Relaxed structures: SrSnO3/Sr0.5Ca0.5SnO3 on PbSnO3(001)

Each layer is strained to the substrate's lattice, and an alloy is one ordered cell. In a superlattice, the layers' middles were held while the interfaces relaxed.

A superlattice of the two layers (Ca6O72Sn24Sr18), relaxed in r2SCAN:
120
Lattice="5.759 0 0 0 5.759 0 0 0 47.9203" pbc="T T T"
Sn 2.88 2.873 0
Sn 0.015 5.751 -0.004
O 4.155 1.27 0.3
O 4.559 4.091 0.357
O 0.445 0.233 1.982
Ca 5.708 2.63 1.982
O 2.331 2.955 1.977
Sr 2.914 5.57 1.954
O 4.563 4.077 3.545
O 4.1 1.228 3.642
Sn 2.881 2.883 3.955
Sn 5.757 5.754 3.956
O 1.654 4.526 4.269
O 1.192 1.68 4.351
Sr 2.843 0.207 5.93
O 3.436 2.813 5.932
Ca 0.057 3.118 5.934
O 5.306 5.506 5.933
O 1.195 1.68 7.51
O 1.655 4.528 7.602
Sn 0 0 7.911
Sn 2.88 2.88 7.911
O 4.104 1.231 8.221
O 4.564 4.079 8.312
O 0.452 0.253 9.889
Ca 5.703 2.641 9.889
O 2.324 2.945 9.889
Sr 2.914 5.554 9.889
O 4.564 4.079 11.466
O 4.104 1.231 11.557
Sn 0 0 11.867
Sn 2.88 2.88 11.867
O 1.655 4.528 12.176
O 1.195 1.68 12.268
Sr 2.845 0.205 13.844
O 3.435 2.814 13.844
Ca 0.056 3.118 13.844
O 5.307 5.506 13.844
O 1.195 1.68 15.423
O 1.656 4.528 15.517
Sn 0.001 0 15.826
Sn 2.88 2.88 15.826
O 4.104 1.23 16.136
O 4.564 4.08 16.23
O 0.453 0.253 17.808
Ca 5.702 2.641 17.807
O 2.326 2.946 17.809
Sr 2.917 5.552 17.811
O 4.571 4.078 19.396
O 4.107 1.233 19.477
Sn 0.004 0.005 19.789
Sn 2.88 2.876 19.79
O 1.662 4.533 20.102
O 1.198 1.684 20.199
Sr 2.847 0.189 21.794
O 3.427 2.809 21.771
Ca 0.052 3.129 21.763
O 5.319 5.524 21.767
O 1.2 1.675 23.393
O 1.609 4.496 23.455
Sn 5.746 0.009 23.756
Sn 2.88 2.888 23.752
O 4.1 1.237 24.061
O 4.496 4.144 24.099
O 0.412 0.109 25.767
Sr 5.723 2.725 25.767
O 2.469 2.947 25.77
Sr 2.917 5.591 25.794
O 4.147 1.266 27.502
O 4.496 4.146 27.495
Sn 0.004 0.001 27.786
Sn 2.879 2.875 27.786
O 1.269 1.609 28.091
O 1.617 4.492 28.072
Sr 2.849 0.149 29.805
O 3.277 2.802 29.803
Sr 0.032 3.03 29.803
O 5.364 5.674 29.803
O 1.265 1.613 31.529
O 1.615 4.492 31.529
Sn 0 0 31.819
Sn 2.88 2.88 31.819
O 4.144 1.267 32.109
O 4.494 4.146 32.109
O 0.397 0.082 33.832
Sr 5.728 2.729 33.832
O 2.482 2.961 33.832
Sr 2.911 5.609 33.832
O 4.144 1.267 35.554
O 4.494 4.146 35.554
Sn 0 0 35.844
Sn 2.88 2.88 35.844
O 1.265 1.613 36.134
O 1.615 4.492 36.134
Sr 2.848 0.15 37.857
O 3.277 2.798 37.857
Sr 0.031 3.03 37.857
O 5.362 5.677 37.857
O 1.266 1.612 39.578
O 1.614 4.492 39.581
Sn 0 0.001 39.869
Sn 2.879 2.88 39.869
O 4.145 1.268 40.159
O 4.493 4.148 40.159
O 0.397 0.086 41.882
Sr 5.728 2.73 41.881
O 2.48 2.957 41.882
Sr 2.909 5.611 41.879
O 4.145 1.27 43.608
O 4.487 4.154 43.589
Sn 5.756 0 43.895
Sn 2.881 2.885 43.894
O 1.267 1.611 44.187
O 1.61 4.492 44.179
Sr 2.844 0.168 45.881
O 3.292 2.814 45.907
Sr 0.037 3.029 45.911
O 5.346 5.656 45.91
O 1.263 1.62 47.578
O 1.661 4.525 47.61
